Relaxed structures from a DFT study of BBB adsorbed on Si-terminated C54-TiSi2(111)

They can include metastable forms and reference structures, such as a clean host or a free molecule. Learned potentials proposed many of the starting structures, and made any amorphous part.

A slab (B3Si48Ti24), relaxed in rev-vdW-DF2 with the first 30 atoms held:
75
Lattice="11.8869 0 0 -3.2621 11.4608 0 0 0 22.5" pbc="T T F"
Si 0.07 2.651 6
Si 6.014 2.651 6
Si 2.945 6.471 6
Si 8.889 6.471 6
Si -0.123 10.292 6
Si 5.82 10.292 6
Si 3.042 1.896 6.934
Si 8.986 1.896 6.934
Si -0.026 5.716 6.934
Si 5.917 5.716 6.934
Si 2.849 9.536 6.934
Si 8.792 9.536 6.934
Ti 5.072 0.384 7.256
Ti 11.016 0.384 7.256
Ti 2.004 4.204 7.256
Ti 7.947 4.204 7.256
Ti -1.065 8.024 7.256
Ti 4.879 8.024 7.256
Ti -0.968 3.448 8.19
Ti 4.975 3.448 8.19
Ti 1.907 7.269 8.19
Ti 7.85 7.269 8.19
Ti -1.162 11.089 8.19
Ti 4.782 11.089 8.19
Si 1.062 1.936 8.512
Si 7.005 1.936 8.512
Si 3.937 5.757 8.512
Si 9.88 5.757 8.512
Si 0.868 9.577 8.512
Si 6.812 9.577 8.512
Si 9.911 1.199 9.438
Si 6.891 5.024 9.448
Si 3.845 8.834 9.42
Si 3.997 1.195 9.46
Si 0.907 5.015 9.458
Si -2.153 8.856 9.462
Si 8.862 3.442 9.735
Si 2.918 3.454 9.709
Si -0.183 7.262 9.746
Si 5.805 7.255 9.745
Si 8.651 11.102 9.716
Si 2.74 11.073 9.759
Si -0.108 2.69 10.533
Si 5.903 2.677 10.531
Si 8.749 6.516 10.523
Si 5.659 10.296 10.506
Si 2.856 6.468 10.583
Si -0.238 10.385 10.731
Ti 1.798 8.778 10.869
Ti 1.955 1.232 11.097
Ti 7.948 1.175 11.123
Ti -1.095 5.001 11.132
Ti 4.915 4.988 11.111
Ti 7.725 8.823 11.161
Ti 4.928 0.368 11.934
Ti 10.778 0.447 11.864
Ti 1.921 4.236 11.909
Ti 7.802 4.283 11.898
Ti 4.661 8.076 11.917
Ti -1.01 8.175 12.021
Si 3.841 2.696 12.202
Si -2.328 10.435 12.194
Si 9.74 2.763 12.275
Si 0.847 6.483 12.294
Si 6.669 6.571 12.331
B 0.748 9.825 12.604
Si 3.222 10.066 12.813
Si 5.779 10.312 12.824
Si 0.188 2.627 12.883
Si 6.17 2.574 12.894
Si 9.035 6.524 12.861
Si 3.369 6.067 12.988
B 2.693 8.039 13.001
B 1.053 8.275 13.074
Si -0.452 11.305 13.329

A slab (B3Si48Ti24), relaxed in rev-vdW-DF2 with the first 30 atoms held:
75
Lattice="11.8869 0 0 -3.2621 11.4608 0 0 0 22.5" pbc="T T F"
Si 0.07 2.651 6
Si 6.014 2.651 6
Si 2.945 6.471 6
Si 8.889 6.471 6
Si -0.123 10.292 6
Si 5.82 10.292 6
Si 3.042 1.896 6.934
Si 8.986 1.896 6.934
Si -0.026 5.716 6.934
Si 5.917 5.716 6.934
Si 2.849 9.536 6.934
Si 8.792 9.536 6.934
Ti 5.072 0.384 7.256
Ti 11.016 0.384 7.256
Ti 2.004 4.204 7.256
Ti 7.947 4.204 7.256
Ti -1.065 8.024 7.256
Ti 4.879 8.024 7.256
Ti -0.968 3.448 8.19
Ti 4.975 3.448 8.19
Ti 1.907 7.269 8.19
Ti 7.85 7.269 8.19
Ti -1.162 11.089 8.19
Ti 4.782 11.089 8.19
Si 1.062 1.936 8.512
Si 7.005 1.936 8.512
Si 3.937 5.757 8.512
Si 9.88 5.757 8.512
Si 0.868 9.577 8.512
Si 6.812 9.577 8.512
Si 4.027 1.206 9.444
Si 9.914 1.241 9.441
Si 6.855 5.032 9.45
Si 0.916 5.022 9.456
Si -2.147 8.846 9.468
Si 3.806 8.845 9.452
Si 2.921 3.434 9.73
Si -0.152 7.272 9.746
Si 5.784 7.272 9.73
Si 2.739 11.084 9.735
Si 8.652 11.084 9.733
Si 8.865 3.477 9.755
Si -0.052 2.655 10.542
Si 5.876 2.702 10.538
Si 2.805 6.495 10.529
Si -0.221 10.307 10.547
Si 5.677 10.348 10.52
Si 8.749 6.522 10.553
Ti 2.037 1.129 11.13
Ti 4.856 5.005 11.123
Ti 1.819 8.81 11.121
Ti 7.718 8.844 11.121
Ti 7.933 1.209 11.155
Ti -1.076 4.992 11.164
Ti 4.925 0.464 11.876
Ti 10.853 0.537 11.866
Ti 1.798 4.237 11.873
Ti 7.732 4.285 11.885
Ti -1.216 8.104 11.918
Ti 4.722 8.1 11.897
Si 3.773 2.744 12.277
Si 0.708 6.579 12.283
Si 6.676 6.588 12.252
Si 3.59 10.401 12.287
Si -2.417 10.325 12.398
Si 9.681 2.816 12.46
B -0.251 3.371 12.569
B 0.974 2.24 12.789
Si 6.115 2.608 12.896
Si 3.03 6.445 12.887
Si 9.016 6.421 12.914
Si -0.037 10.331 12.922
Si 5.924 10.316 12.873
B 0.813 0.68 13.131
Si 11.343 1.905 14.218

A slab (B3Si48Ti24), relaxed in rev-vdW-DF2 with the first 30 atoms held:
75
Lattice="11.8869 0 0 -3.2621 11.4608 0 0 0 22.5" pbc="T T F"
Si 0.07 2.651 6
Si 6.014 2.651 6
Si 2.945 6.471 6
Si 8.889 6.471 6
Si -0.123 10.292 6
Si 5.82 10.292 6
Si 3.042 1.896 6.934
Si 8.986 1.896 6.934
Si -0.026 5.716 6.934
Si 5.917 5.716 6.934
Si 2.849 9.536 6.934
Si 8.792 9.536 6.934
Ti 5.072 0.384 7.256
Ti 11.016 0.384 7.256
Ti 2.004 4.204 7.256
Ti 7.947 4.204 7.256
Ti -1.065 8.024 7.256
Ti 4.879 8.024 7.256
Ti -0.968 3.448 8.19
Ti 4.975 3.448 8.19
Ti 1.907 7.269 8.19
Ti 7.85 7.269 8.19
Ti -1.162 11.089 8.19
Ti 4.782 11.089 8.19
Si 1.062 1.936 8.512
Si 7.005 1.936 8.512
Si 3.937 5.757 8.512
Si 9.88 5.757 8.512
Si 0.868 9.577 8.512
Si 6.812 9.577 8.512
Si 4.044 1.19 9.431
Si 6.853 5.023 9.447
Si 3.82 8.838 9.439
Si 9.925 1.24 9.456
Si 0.914 5.013 9.457
Si -2.15 8.848 9.468
Si 2.919 3.423 9.71
Si 5.781 7.254 9.722
Si 2.742 11.077 9.746
Si 8.65 11.078 9.724
Si 8.868 3.473 9.758
Si -0.156 7.266 9.751
Si 5.872 2.699 10.532
Si 2.802 6.461 10.526
Si 5.674 10.36 10.519
Si -0.057 2.66 10.552
Si 8.74 6.5 10.554
Si -0.185 10.276 10.733
Ti 2.019 1.135 10.982
Ti 4.86 4.996 11.114
Ti 1.867 8.775 11.093
Ti 7.687 8.811 11.072
Ti 7.926 1.204 11.162
Ti -1.083 4.993 11.187
Ti 4.912 0.438 11.904
Ti 10.912 0.559 11.88
Ti 1.801 4.234 11.873
Ti 7.716 4.277 11.887
Ti -1.218 8.1 11.918
Ti 4.737 8.094 11.891
Si 3.753 2.723 12.254
Si 0.724 6.592 12.284
Si 6.679 6.575 12.258
Si -2.469 10.276 12.289
Si 3.602 10.386 12.301
Si 9.658 2.812 12.451
B 0.943 2.207 12.609
B -0.285 3.333 12.562
Si 6.097 2.591 12.887
Si 3.047 6.448 12.881
Si 9.021 6.432 12.918
Si 5.957 10.325 12.863
B 1.01 0.636 13.095
Si -0.416 11.119 13.201
Si -0.371 1.901 14.223

A slab (B3Si48Ti24), relaxed in rev-vdW-DF2 with the first 30 atoms held:
75
Lattice="11.8869 0 0 -3.2621 11.4608 0 0 0 22.5" pbc="T T F"
Si 0.07 2.651 6
Si 6.014 2.651 6
Si 2.945 6.471 6
Si 8.889 6.471 6
Si -0.123 10.292 6
Si 5.82 10.292 6
Si 3.042 1.896 6.934
Si 8.986 1.896 6.934
Si -0.026 5.716 6.934
Si 5.917 5.716 6.934
Si 2.849 9.536 6.934
Si 8.792 9.536 6.934
Ti 5.072 0.384 7.256
Ti 11.016 0.384 7.256
Ti 2.004 4.204 7.256
Ti 7.947 4.204 7.256
Ti -1.065 8.024 7.256
Ti 4.879 8.024 7.256
Ti -0.968 3.448 8.19
Ti 4.975 3.448 8.19
Ti 1.907 7.269 8.19
Ti 7.85 7.269 8.19
Ti -1.162 11.089 8.19
Ti 4.782 11.089 8.19
Si 1.062 1.936 8.512
Si 7.005 1.936 8.512
Si 3.937 5.757 8.512
Si 9.88 5.757 8.512
Si 0.868 9.577 8.512
Si 6.812 9.577 8.512
Si 3.961 1.215 9.433
Si 6.909 5.023 9.423
Si -2.163 8.835 9.447
Si 9.951 1.209 9.452
Si 0.928 5.044 9.463
Si 3.809 8.838 9.468
Si 2.885 3.456 9.715
Si 8.887 3.461 9.73
Si -0.135 7.281 9.745
Si 2.719 11.084 9.717
Si 8.668 11.091 9.719
Si 5.781 7.245 9.77
Si 5.928 2.639 10.515
Si -0.057 2.727 10.541
Si 8.77 6.486 10.52
Si 5.712 10.325 10.522
Si -0.277 10.362 10.578
Si 2.87 6.518 10.758
Ti 4.89 4.894 10.943
Ti 1.966 1.204 11.127
Ti 7.963 1.182 11.124
Ti 7.726 8.796 11.141
Ti 1.773 8.859 11.091
Ti -1.048 5.028 11.172
Ti 4.905 0.466 11.862
Ti 10.891 0.482 11.877
Ti 1.913 4.287 11.934
Ti 7.784 4.271 11.872
Ti -1.283 8.067 11.878
Ti 4.66 8.134 11.985
Si 3.816 2.715 12.184
Si -2.317 10.406 12.218
Si 9.758 2.78 12.268
Si 0.78 6.678 12.34
Si 6.438 6.431 12.388
Si 3.661 10.529 12.367
Si 6.134 2.631 12.883
Si 0.199 2.663 12.901
Si 8.85 6.486 12.87
B 2.682 7.341 12.851
Si 6.032 10.262 12.888
Si 0.005 10.03 12.954
Si 3.964 5.82 13.118
B 2.715 8.887 13.274
B 1.927 10.267 13.28
